Relaxed structures: P4/nmm PrOBr(001) on Fd-3m Ge(100)

5 cells of PrOBr(001) on 5 of Ge(100), with [1-20] along [01-3]; the film is strained by −2.5% and −2.5% in the plane and +4.2% along its normal. The learned potential PET-MAD placed the film on the substrate, for up to three pairs of terminations. DFT then relaxed up to 6 Å on each side of the interface, with the rest of the substrate held and the rest of the film rigid, and the same atoms of each slab alone.

The interface (30 Br, 80 Ge, 10 H, 30 O and 30 Pr atoms), relaxed in r2SCAN+rVV10:
180
Lattice="4.0008 8.0016 0 -8.0016 4.0008 0 0 0 60.48" pbc="T T F"
H -2.807 2.016 7.381
H -1.188 2.007 7.386
H -6.807 6.016 7.381
H -5.189 6.008 7.386
H -2.807 6.016 7.381
H -1.188 6.008 7.386
H 1.194 6.016 7.381
H 2.812 6.008 7.386
H -2.807 10.017 7.381
H -1.188 10.009 7.386
Ge -3.996 2.009 8.325
Ge 0.005 2.009 8.325
Ge -3.996 6.01 8.325
Ge 0.005 6.01 8.325
Ge -3.996 10.011 8.325
Ge 0.003 0.008 9.703
Ge -3.997 4.009 9.703
Ge 0.003 4.009 9.703
Ge -3.997 8.01 9.703
Ge 0.003 8.01 9.703
Ge -5.998 4.005 11.112
Ge -1.997 4.005 11.112
Ge 2.004 4.005 11.112
Ge -1.997 8.006 11.112
Ge 2.004 8.006 11.112
Ge -1.999 2.005 12.533
Ge -6 6.005 12.533
Ge -1.999 6.005 12.533
Ge 2.001 6.005 12.533
Ge -2 10.006 12.533
Ge -4.001 2 13.949
Ge 0 2 13.949
Ge -4.001 6.001 13.949
Ge 0 6.001 13.949
Ge -4.001 10.002 13.949
Ge 0 0 15.364
Ge -4.001 4.001 15.364
Ge 0 4.001 15.364
Ge -4.001 8.002 15.364
Ge 0 8.002 15.364
Ge -6.001 4.001 16.778
Ge -2 4.001 16.778
Ge 2 4.001 16.778
Ge -2 8.002 16.778
Ge 2 8.002 16.778
Ge -2 2 18.193
Ge -6.001 6.001 18.193
Ge -2 6.001 18.193
Ge 2 6.001 18.193
Ge -2 10.002 18.193
Ge -4.001 2 19.607
Ge 0 2 19.607
Ge -4.001 6.001 19.607
Ge 0 6.001 19.607
Ge -4.001 10.002 19.607
Ge 0 0 21.022
Ge -4.001 4.001 21.022
Ge 0 4.001 21.022
Ge -4.001 8.002 21.022
Ge 0 8.002 21.022
Ge -6.001 4.001 22.436
Ge -2 4.001 22.436
Ge 2 4.001 22.436
Ge -2 8.002 22.436
Ge 2 8.002 22.436
Ge -2 2 23.851
Ge -6.001 6.001 23.851
Ge -2 6.001 23.851
Ge 2 6.001 23.851
Ge -2 10.002 23.851
Ge -0.002 2.04 25.244
Ge -4.003 9.928 25.23
Ge -3.998 2.017 25.303
Ge -4.005 5.91 25.278
Ge 0.001 6.061 25.28
Ge -3.992 11.976 26.543
Ge -0.046 4.06 26.683
Ge -3.99 7.91 26.654
Ge -3.952 3.964 26.814
Ge -0.057 8.035 26.768
Ge 2.056 8.144 28.047
Ge -6.065 3.812 28.09
Ge -6.003 7.994 28.101
Ge -2.122 8.034 28.207
Ge -1.94 4.012 28.294
Ge -6.925 5.897 29
Ge 2.904 6.08 29.036
Ge -1.102 6.123 29.351
Ge -1.361 1.935 29.678
Ge -2.647 9.989 29.711
Br -6.342 5.012 31.848
Br 2.309 6.438 31.814
Br -3.239 7.172 31.837
Br -0.002 9.698 31.907
Br -0.778 4.16 32.017
Pr -1.221 1.322 33.41
Pr -2.796 10.083 33.382
Pr -3.603 4.495 33.505
Pr -0.426 6.898 33.477
Pr -6.013 7.691 33.507
O -4.01 11.695 34.611
O 0.383 2.487 34.705
O -2.406 2.891 34.714
O -5.227 3.287 34.675
O 0.798 5.307 34.721
O -2.014 5.703 34.737
O -4.814 6.091 34.729
O 1.197 8.099 34.672
O -1.625 8.5 34.681
O -4.397 8.904 34.666
Pr -0.807 4.093 35.944
Pr -6.431 4.874 35.912
Pr 2.41 6.513 35.899
Pr -3.214 7.31 35.94
Pr -0.016 9.69 35.909
Br -1.212 1.295 37.48
Br -3.612 4.496 37.48
Br -0.411 6.896 37.48
Br -6.013 7.696 37.48
Br -2.812 10.097 37.48
Br -0.812 4.096 39.612
Br -6.413 4.896 39.612
Br 2.389 6.497 39.612
Br -3.212 7.297 39.612
Br -0.011 9.697 39.612
Pr -1.212 1.296 41.153
Pr -3.613 4.497 41.153
Pr -0.412 6.897 41.153
Pr -6.014 7.697 41.153
Pr -2.813 10.098 41.153
O 0.387 2.496 42.383
O -2.413 2.896 42.384
O -5.214 3.296 42.383
O 0.788 5.296 42.384
O -2.014 5.697 42.383
O -4.813 6.096 42.384
O 1.187 8.098 42.383
O -1.612 8.497 42.384
O -4.414 8.898 42.383
O -4.013 11.698 42.384
Pr -0.812 4.098 43.613
Pr -6.413 4.898 43.613
Pr 2.389 6.498 43.613
Pr -3.212 7.298 43.613
Pr -0.011 9.699 43.613
Br -1.212 1.295 45.155
Br -3.612 4.496 45.155
Br -0.411 6.896 45.155
Br -6.013 7.696 45.155
Br -2.812 10.097 45.155
Br -0.812 4.096 47.287
Br -6.413 4.896 47.287
Br 2.389 6.497 47.287
Br -3.212 7.297 47.287
Br -0.011 9.697 47.287
Pr -1.212 1.298 48.845
Pr -3.613 4.499 48.845
Pr -0.412 6.899 48.845
Pr -6.013 7.699 48.845
Pr -2.813 10.1 48.845
O 0.392 2.497 50.104
O -2.408 2.896 50.106
O -5.21 3.297 50.104
O 0.793 5.296 50.106
O -2.009 5.698 50.104
O -4.809 6.097 50.106
O 1.192 8.098 50.104
O -1.608 8.497 50.106
O -4.41 8.898 50.104
O -4.008 11.698 50.106
Pr -0.81 4.096 51.361
Pr -6.411 4.897 51.361
Pr 2.39 6.497 51.361
Pr -3.211 7.297 51.361
Pr -0.01 9.698 51.361
Br -1.21 1.295 53.006
Br -3.611 4.496 53.006
Br -0.41 6.896 53.006
Br -6.011 7.697 53.006
Br -2.811 10.097 53.006

The strained slab of P4/nmm PrOBr(001) alone (30 Br, 30 O and 30 Pr atoms), relaxed in r2SCAN+rVV10:
90
Lattice="4.0008 8.0016 0 -8.0016 4.0008 0 0 0 34.56" pbc="T T F"
Br -0.832 4.046 6.73
Br -6.433 4.846 6.73
Br 2.369 6.447 6.73
Br -3.233 7.247 6.73
Br -0.032 9.647 6.73
Pr -1.232 1.246 8.362
Pr -3.633 4.447 8.362
Pr -0.432 6.847 8.362
Pr -6.033 7.647 8.362
Pr -2.833 10.048 8.362
O 0.368 2.446 9.592
O -2.433 2.846 9.592
O -5.233 3.247 9.592
O 0.768 5.247 9.592
O -2.033 5.647 9.592
O -4.833 6.047 9.592
O 1.168 8.047 9.592
O -1.633 8.447 9.592
O -4.433 8.848 9.592
O -4.033 11.648 9.592
Pr -0.832 4.047 10.824
Pr -6.433 4.847 10.824
Pr 2.368 6.447 10.824
Pr -3.233 7.247 10.824
Pr -0.032 9.648 10.824
Br -1.233 1.246 12.378
Br -3.633 4.446 12.378
Br -0.432 6.847 12.378
Br -6.034 7.647 12.378
Br -2.833 10.047 12.378
Br -0.833 4.046 14.51
Br -6.434 4.847 14.51
Br 2.368 6.447 14.51
Br -3.233 7.247 14.51
Br -0.032 9.648 14.51
Pr -1.234 1.246 16.051
Pr -3.634 4.447 16.051
Pr -0.433 6.847 16.051
Pr -6.035 7.647 16.051
Pr -2.834 10.048 16.051
O 0.366 2.447 17.281
O -2.434 2.846 17.283
O -5.235 3.247 17.281
O 0.767 5.247 17.283
O -2.035 5.647 17.281
O -4.834 6.047 17.283
O 1.166 8.048 17.281
O -1.633 8.447 17.283
O -4.435 8.848 17.281
O -4.034 11.648 17.283
Pr -0.833 4.048 18.512
Pr -6.434 4.848 18.512
Pr 2.368 6.449 18.512
Pr -3.233 7.249 18.512
Pr -0.032 9.649 18.512
Br -1.233 1.246 20.053
Br -3.633 4.446 20.053
Br -0.432 6.847 20.053
Br -6.034 7.647 20.053
Br -2.833 10.047 20.053
Br -0.833 4.046 22.185
Br -6.434 4.847 22.185
Br 2.368 6.447 22.185
Br -3.233 7.247 22.185
Br -0.032 9.648 22.185
Pr -1.233 1.248 23.744
Pr -3.634 4.449 23.744
Pr -0.433 6.849 23.744
Pr -6.034 7.65 23.744
Pr -2.834 10.05 23.744
O 0.37 2.447 25.003
O -2.429 2.846 25.004
O -5.231 3.248 25.003
O 0.772 5.247 25.004
O -2.03 5.648 25.003
O -4.83 6.047 25.004
O 1.171 8.049 25.003
O -1.629 8.447 25.004
O -4.431 8.849 25.003
O -4.029 11.648 25.004
Pr -0.831 4.047 26.259
Pr -6.432 4.847 26.259
Pr 2.369 6.447 26.259
Pr -3.232 7.247 26.259
Pr -0.031 9.648 26.259
Br -1.231 1.246 27.904
Br -3.632 4.446 27.904
Br -0.431 6.847 27.904
Br -6.032 7.647 27.904
Br -2.832 10.047 27.904
